Relaxed surfaces of WSe2 (P63/mmc)

Miller indices refer to the conventional cell with roughly a = 3.3 Å, c = 13.2 Å. A slab's termination, or an adsorbate's site, needn't be the most stable one. Unless it was free, the lattice is the bulk crystal's, which may come from another functional.

A (0001) slab (4 Se and 2 W atoms), relaxed in r2SCAN+rVV10:
6
Lattice="3.303 0 0 -1.6515 2.8605 0 0 0 24.7384" pbc="T T F"
Se 1.652 0.954 7.37
W 0 0 9.034
Se 1.652 0.954 10.697
Se 0 1.907 14.041
W 0 0 15.705
Se 0 1.907 17.368
